Relaxed structures: F-43m ZnS(110) on Cmc21 Al4CO4(110)

5 cells of ZnS(110) on 2 of Al4CO4(110), with [001] along [1-10]; the film is strained by −4.4% and −4.5% in the plane and +3.9% along its normal. The learned potential PET-MAD placed the film on the substrate, for up to three pairs of terminations. DFT then relaxed up to 6 Å on each side of the interface, with the rest of the substrate held and the rest of the film rigid, and the same atoms of each slab alone.

The interface (64 Al, 16 C, 64 O, 50 S and 50 Zn atoms), relaxed in r2SCAN+rVV10:
244
Lattice="5.126 0 0 0 18.1464 0 0 0 53.76" pbc="T T F"
O 0.474 2.805 7.4
O 0.474 11.878 7.4
Al 4.39 1.925 8.224
Al 4.39 10.998 8.224
Al 1.533 3.632 8.424
Al 1.533 12.705 8.424
O 4.766 0.342 8.688
O 4.766 9.415 8.688
C 3.118 2.967 9.212
C 3.118 12.04 9.212
O 0.58 4.894 9.255
O 0.58 13.967 9.255
O 3.067 6.008 9.355
O 3.067 15.081 9.355
Al 3.996 4.625 9.829
Al 1.474 6.336 9.801
Al 3.996 13.698 9.829
Al 1.474 15.409 9.801
Al 4.904 9.049 10.363
Al 4.904 18.122 10.363
Al 2.468 1.869 10.653
Al 2.468 10.943 10.653
O 3.256 0.305 11.038
O 3.256 9.379 11.038
O 0.736 1.397 11.06
C 0.732 7.489 11.068
O 0.736 10.47 11.06
C 0.732 16.562 11.068
O 4.222 4.814 11.622
O 4.222 13.887 11.622
Al 2.175 8.342 12.037
Al 2.175 17.416 12.037
O 2.462 2.725 12.228
Al 4.776 6.43 12.211
O 2.462 11.798 12.228
Al 4.776 15.503 12.211
Al 0.98 1.893 12.81
O 3.298 7.243 12.804
Al 0.98 10.967 12.81
O 3.298 16.316 12.804
Al 3.605 3.798 12.995
Al 3.605 12.871 12.995
O 1.604 0.299 13.421
O 1.604 9.372 13.421
C 5.036 2.943 13.972
O 2.533 4.835 14.047
O 5.043 5.942 13.976
C 5.036 12.017 13.972
O 2.533 13.909 14.047
O 5.043 15.015 13.976
Al 3.314 6.432 14.393
Al 3.314 15.505 14.393
Al 0.853 4.527 14.608
Al 0.853 13.601 14.608
Al 1.713 9.064 15.188
Al 1.713 18.137 15.188
Al 4.379 1.895 15.404
Al 4.379 10.968 15.404
O 0.034 0.299 15.749
O 0.034 9.372 15.749
O 2.65 1.405 15.82
C 2.657 7.48 15.824
O 2.65 10.479 15.82
C 2.657 16.553 15.824
O 0.963 4.835 16.376
O 0.963 13.909 16.376
Al 4.091 8.337 16.791
Al 4.091 17.41 16.791
O 4.395 2.708 16.997
Al 1.576 6.432 16.971
O 4.395 11.781 16.997
Al 1.576 15.505 16.971
Al 2.912 1.895 17.578
O 0.093 7.245 17.552
Al 2.912 10.968 17.578
O 0.093 16.318 17.552
Al 0.397 3.8 17.757
Al 0.397 12.874 17.757
O 3.525 0.299 18.173
O 3.525 9.372 18.173
C 1.831 2.943 18.724
O 1.838 5.942 18.729
C 1.831 12.017 18.724
O 1.838 15.015 18.729
O 4.454 4.835 18.799
O 4.454 13.909 18.799
Al 0.11 6.432 19.145
Al 0.11 15.505 19.145
Al 2.775 4.527 19.36
Al 2.775 13.601 19.36
Al 3.635 9.064 19.941
Al 3.635 18.137 19.941
Al 1.174 1.895 20.156
Al 1.174 10.968 20.156
O 1.955 0.299 20.502
O 1.955 9.372 20.502
O 4.572 1.405 20.572
C 4.578 7.48 20.577
O 4.572 10.479 20.572
C 4.578 16.553 20.577
O 2.873 4.867 21.1
O 2.878 13.88 21.173
Al 0.887 17.401 21.534
Al 0.866 8.341 21.55
O 1.204 2.699 21.731
Al 3.501 6.448 21.712
Al 3.51 15.485 21.747
O 1.206 11.766 21.797
Al 4.849 1.902 22.301
O 2.026 7.278 22.301
O 2.007 16.297 22.304
Al 4.848 10.969 22.393
Al 2.312 3.828 22.45
Al 2.296 12.883 22.612
O 0.267 0.283 22.883
O 0.214 9.315 22.951
C 3.763 2.992 23.371
O 3.77 5.939 23.445
O 1.243 4.838 23.467
O 3.735 15.014 23.539
C 3.77 12.04 23.617
O 1.218 13.917 23.713
Al 2.043 6.392 23.85
Al 2.009 15.533 23.917
Al 4.712 4.507 24.095
Al 4.654 13.657 24.359
Al 3.015 1.891 24.634
Al 0.496 0.16 24.658
Al 0.493 9.036 24.747
Al 3.031 10.766 24.807
O 1.422 1.569 25.063
O 1.414 10.449 25.142
O 3.932 0.502 25.233
C 1.408 7.379 25.329
C 1.393 16.683 25.299
O 3.929 9.341 25.433
O 4.786 4.696 25.804
O 4.6 14.201 26.146
Al 2.891 17.523 26.112
Al 2.934 8.064 26.242
Al 0.307 6.171 26.36
Al 0.301 15.761 26.578
O 4.135 7.092 27.09
O 4.101 16.773 27.134
Zn 3.418 13.822 27.772
S 1.979 12.053 27.984
S 1.973 0.956 28.147
S 1.782 4.889 28.233
S 1.869 8.537 28.411
S 1.743 15.441 28.421
Zn 2.923 2.962 28.555
Zn 3.177 6.628 28.711
Zn 3.174 17.212 28.82
Zn 3.086 10.357 28.851
Zn 0.911 12.194 30.068
S 4.375 13.767 30.134
Zn 0.78 1.064 30.164
S 4.496 2.907 30.237
Zn 0.749 4.752 30.287
Zn 0.729 8.411 30.414
S 4.647 10.325 30.423
S 4.536 6.576 30.491
Zn 0.698 15.463 30.454
S 4.582 17.395 30.519
S 1.91 1.149 32.245
S 1.905 12.045 32.239
Zn 3.385 13.773 32.246
Zn 3.362 2.912 32.284
S 1.944 4.712 32.282
S 1.992 8.425 32.335
Zn 3.337 10.282 32.324
S 1.987 15.593 32.338
Zn 3.269 6.554 32.383
Zn 3.261 17.478 32.38
Zn 0.772 1.124 34.279
S 4.529 2.939 34.279
Zn 0.772 4.753 34.279
S 4.529 6.568 34.279
Zn 0.772 8.383 34.279
S 4.529 10.197 34.279
Zn 0.772 12.012 34.279
S 4.529 13.826 34.279
Zn 0.772 15.641 34.279
S 4.529 17.456 34.279
S 1.966 1.124 36.251
Zn 3.335 2.939 36.251
S 1.966 4.753 36.251
Zn 3.335 6.568 36.251
S 1.966 8.382 36.251
Zn 3.335 10.197 36.251
S 1.966 12.012 36.251
Zn 3.335 13.826 36.251
S 1.966 15.641 36.251
Zn 3.335 17.456 36.251
Zn 0.772 1.124 38.222
S 4.529 2.939 38.222
Zn 0.772 4.753 38.222
S 4.529 6.568 38.222
Zn 0.772 8.383 38.222
S 4.529 10.197 38.222
Zn 0.772 12.012 38.222
S 4.529 13.826 38.222
Zn 0.772 15.641 38.222
S 4.529 17.456 38.222
S 1.966 1.124 40.194
Zn 3.335 2.939 40.194
S 1.966 4.753 40.194
Zn 3.335 6.568 40.194
S 1.966 8.382 40.194
Zn 3.335 10.197 40.194
S 1.966 12.012 40.194
Zn 3.335 13.826 40.194
S 1.966 15.641 40.194
Zn 3.335 17.456 40.194
Zn 0.753 1.129 42.129
Zn 0.753 4.759 42.129
Zn 0.753 8.388 42.129
Zn 0.753 12.017 42.129
Zn 0.753 15.647 42.129
S 4.504 2.944 42.192
S 4.504 6.573 42.192
S 4.504 10.202 42.192
S 4.504 13.832 42.192
S 4.504 17.461 42.192
S 1.976 1.132 44.083
S 1.976 4.762 44.083
S 1.976 8.391 44.083
S 1.976 12.02 44.083
S 1.976 15.649 44.083
Zn 3.359 2.947 44.238
Zn 3.359 6.576 44.238
Zn 3.359 10.205 44.238
Zn 3.359 13.835 44.238
Zn 3.359 17.464 44.238
Zn 0.392 1.133 45.671
Zn 0.392 4.763 45.671
Zn 0.392 8.392 45.671
Zn 0.392 12.021 45.671
Zn 0.392 15.65 45.671
S 4.409 2.947 46.281
S 4.409 6.577 46.281
S 4.409 10.206 46.281
S 4.409 13.835 46.281
S 4.409 17.464 46.281

The strained slab of F-43m ZnS(110) alone (50 S and 50 Zn atoms), relaxed in r2SCAN+rVV10:
100
Lattice="5.126 0 0 0 18.1464 0 0 0 32" pbc="T T F"
S 1.78 1.135 6.94
S 1.779 4.765 6.94
S 1.779 8.394 6.939
S 1.779 12.022 6.939
S 1.78 15.652 6.94
Zn 2.902 2.95 7.55
Zn 2.902 6.579 7.55
Zn 2.902 10.208 7.549
Zn 2.902 13.837 7.55
Zn 2.902 17.467 7.55
Zn 0.738 1.134 8.994
Zn 0.738 4.764 8.994
Zn 0.738 8.393 8.994
Zn 0.738 12.022 8.994
Zn 0.738 15.651 8.994
S 4.477 2.949 9.148
S 4.477 6.578 9.148
S 4.477 10.207 9.148
S 4.477 13.836 9.148
S 4.477 17.466 9.148
S 1.88 1.132 11.044
S 1.88 4.762 11.044
S 1.88 8.391 11.044
S 1.88 12.02 11.044
S 1.88 15.649 11.044
Zn 3.26 2.947 11.106
Zn 3.26 6.576 11.106
Zn 3.26 10.206 11.106
Zn 3.26 13.835 11.106
Zn 3.26 17.464 11.106
Zn 0.717 1.13 13.046
S 4.474 2.945 13.046
Zn 0.717 4.76 13.046
S 4.474 6.574 13.046
Zn 0.717 8.389 13.046
S 4.474 10.203 13.046
Zn 0.717 12.018 13.046
S 4.474 13.833 13.046
Zn 0.717 15.647 13.046
S 4.474 17.462 13.046
S 1.911 1.13 15.018
Zn 3.28 2.945 15.018
S 1.911 4.759 15.018
Zn 3.28 6.574 15.018
S 1.911 8.389 15.018
Zn 3.28 10.204 15.018
S 1.911 12.018 15.018
Zn 3.28 13.833 15.018
S 1.911 15.647 15.018
Zn 3.28 17.462 15.018
Zn 0.717 1.13 16.99
S 4.474 2.945 16.99
Zn 0.717 4.76 16.99
S 4.474 6.574 16.99
Zn 0.717 8.389 16.99
S 4.474 10.203 16.99
Zn 0.717 12.018 16.99
S 4.474 13.833 16.99
Zn 0.717 15.647 16.99
S 4.474 17.462 16.99
S 1.911 1.13 18.962
Zn 3.28 2.945 18.962
S 1.911 4.759 18.962
Zn 3.28 6.574 18.962
S 1.911 8.389 18.962
Zn 3.28 10.204 18.962
S 1.911 12.018 18.962
Zn 3.28 13.833 18.962
S 1.911 15.647 18.962
Zn 3.28 17.462 18.962
Zn 0.698 1.136 20.896
Zn 0.698 4.765 20.896
Zn 0.698 8.394 20.896
Zn 0.698 12.024 20.896
Zn 0.698 15.653 20.896
S 4.449 2.95 20.959
S 4.449 6.579 20.959
S 4.449 10.209 20.959
S 4.449 13.838 20.959
S 4.449 17.467 20.959
S 1.921 1.139 22.85
S 1.921 4.768 22.85
S 1.921 8.397 22.85
S 1.921 12.027 22.85
S 1.921 15.656 22.85
Zn 3.304 2.953 23.005
Zn 3.304 6.582 23.005
Zn 3.304 10.212 23.005
Zn 3.304 13.841 23.005
Zn 3.304 17.47 23.005
Zn 0.337 1.14 24.439
Zn 0.337 4.769 24.439
Zn 0.337 8.398 24.439
Zn 0.337 12.027 24.439
Zn 0.337 15.657 24.439
S 4.354 2.954 25.048
S 4.354 6.583 25.048
S 4.354 10.212 25.048
S 4.354 13.841 25.048
S 4.354 17.471 25.048
